Relaxed structures: AlN

Shear strain was applied to AlN between [001] and [110]. The strain is the decrease of the right angle between them, in hundredths of a radian. Only the atoms relaxed in the strained cells.

AlN (F-43m), +1.2% shear strain between [001] and [110], relaxed in HSE06 (our DFT code):
{"group": "Cm", "cell": {"a": 5.316, "b": 3.087, "c": 3.087, "beta": 124.81}, "sites": [["Al", "2a", 0, 0, 0.9989], ["N", "2a", 0.25, 0.5, 0.2511]]}

AlN (F-43m), +1.2% shear strain between [001] and [110], relaxed in PBEsol (our DFT code):
{"group": "Cm", "cell": {"a": 5.331, "b": 3.095, "c": 3.096, "beta": 124.81}, "sites": [["Al", "2a", 0, 0, 0.9988], ["N", "2a", 0.25, 0.5, 0.2512]]}

AlN (F-43m), +1.2% shear strain between [001] and [110], relaxed in r2SCAN (our DFT code):
{"group": "Cm", "cell": {"a": 5.322, "b": 3.09, "c": 3.09, "beta": 124.81}, "sites": [["Al", "2a", 0, 0, 0.9989], ["N", "2a", 0.25, 0.5, 0.2511]]}

AlN (F-43m), +1.2% shear strain between [001] and [110], relaxed in BEEF-vdW (VASP):
{"group": "Cm", "cell": {"a": 5.363, "b": 3.114, "c": 3.114, "beta": 124.81}, "sites": [["Al", "2a", 0, 0, 0.9989], ["N", "2a", 0.25, 0.5, 0.2511]]}

AlN (F-43m), +1.2% shear strain between [001] and [110], relaxed in AM05 (VASP):
{"group": "Cm", "cell": {"a": 5.33, "b": 3.095, "c": 3.095, "beta": 124.81}, "sites": [["Al", "2a", 0, 0, 0.9988], ["N", "2a", 0.25, 0.5, 0.2512]]}

AlN (F-43m), +1.2% shear strain between [001] and [110], relaxed in LDA (CP2K):
{"group": "Cm", "cell": {"a": 5.277, "b": 3.064, "c": 3.064, "beta": 124.81}, "sites": [["Al", "2a", 0, 0, 0.9989], ["N", "2a", 0.25, 0.5, 0.2511]]}

AlN (F-43m), +2.4% shear strain between [001] and [110], relaxed in HSE06 (our DFT code):
{"group": "Cm", "cell": {"a": 5.286, "b": 3.087, "c": 3.087, "beta": 124.35}, "sites": [["Al", "2a", 0.0001, 0, 0.9978], ["N", "2a", 0.2499, 0.5, 0.2522]]}

AlN (F-43m), +2.4% shear strain between [001] and [110], relaxed in PBEsol (our DFT code):
{"group": "Cm", "cell": {"a": 5.301, "b": 3.095, "c": 3.096, "beta": 124.35}, "sites": [["Al", "2a", 0.0001, 0, 0.9977], ["N", "2a", 0.2499, 0.5, 0.2523]]}

AlN (F-43m), +2.4% shear strain between [001] and [110], relaxed in r2SCAN (our DFT code):
{"group": "Cm", "cell": {"a": 5.292, "b": 3.09, "c": 3.09, "beta": 124.35}, "sites": [["Al", "2a", 0.0001, 0, 0.9978], ["N", "2a", 0.2499, 0.5, 0.2522]]}

AlN (F-43m), +2.4% shear strain between [001] and [110], relaxed in BEEF-vdW (VASP):
{"group": "Cm", "cell": {"a": 5.332, "b": 3.114, "c": 3.114, "beta": 124.35}, "sites": [["Al", "2a", 0.0001, 0, 0.9979], ["N", "2a", 0.2499, 0.5, 0.2521]]}

AlN (F-43m), +2.4% shear strain between [001] and [110], relaxed in AM05 (VASP):
{"group": "Cm", "cell": {"a": 5.3, "b": 3.095, "c": 3.095, "beta": 124.35}, "sites": [["Al", "2a", 0.0001, 0, 0.9976], ["N", "2a", 0.2499, 0.5, 0.2524]]}

AlN (F-43m), +2.4% shear strain between [001] and [110], relaxed in LDA (CP2K):
{"group": "Cm", "cell": {"a": 5.247, "b": 3.064, "c": 3.064, "beta": 124.35}, "sites": [["Al", "2a", 0.0001, 0, 0.9978], ["N", "2a", 0.2499, 0.5, 0.2522]]}

AlN (F-43m), +3.6% shear strain between [001] and [110], relaxed in HSE06 (our DFT code):
{"group": "Cm", "cell": {"a": 5.256, "b": 3.087, "c": 3.087, "beta": 123.88}, "sites": [["Al", "2a", 0.0002, 0, 0.9967], ["N", "2a", 0.2498, 0.5, 0.2533]]}

AlN (F-43m), +3.6% shear strain between [001] and [110], relaxed in PBEsol (our DFT code):
{"group": "Cm", "cell": {"a": 5.271, "b": 3.095, "c": 3.096, "beta": 123.88}, "sites": [["Al", "2a", 0.0002, 0, 0.9966], ["N", "2a", 0.2498, 0.5, 0.2534]]}

AlN (F-43m), +3.6% shear strain between [001] and [110], relaxed in r2SCAN (our DFT code):
{"group": "Cm", "cell": {"a": 5.261, "b": 3.09, "c": 3.091, "beta": 123.88}, "sites": [["Al", "2a", 0.0002, 0, 0.9968], ["N", "2a", 0.2498, 0.5, 0.2532]]}

AlN (F-43m), +3.6% shear strain between [001] and [110], relaxed in BEEF-vdW (VASP):
{"group": "Cm", "cell": {"a": 5.302, "b": 3.114, "c": 3.114, "beta": 123.88}, "sites": [["Al", "2a", 0.0002, 0, 0.9969], ["N", "2a", 0.2498, 0.5, 0.2531]]}

AlN (F-43m), +3.6% shear strain between [001] and [110], relaxed in AM05 (VASP):
{"group": "Cm", "cell": {"a": 5.27, "b": 3.095, "c": 3.095, "beta": 123.88}, "sites": [["Al", "2a", 0.0002, 0, 0.9965], ["N", "2a", 0.2498, 0.5, 0.2535]]}

AlN (F-43m), +3.6% shear strain between [001] and [110], relaxed in LDA (CP2K):
{"group": "Cm", "cell": {"a": 5.217, "b": 3.064, "c": 3.064, "beta": 123.88}, "sites": [["Al", "2a", 0.0002, 0, 0.9967], ["N", "2a", 0.2498, 0.5, 0.2533]]}
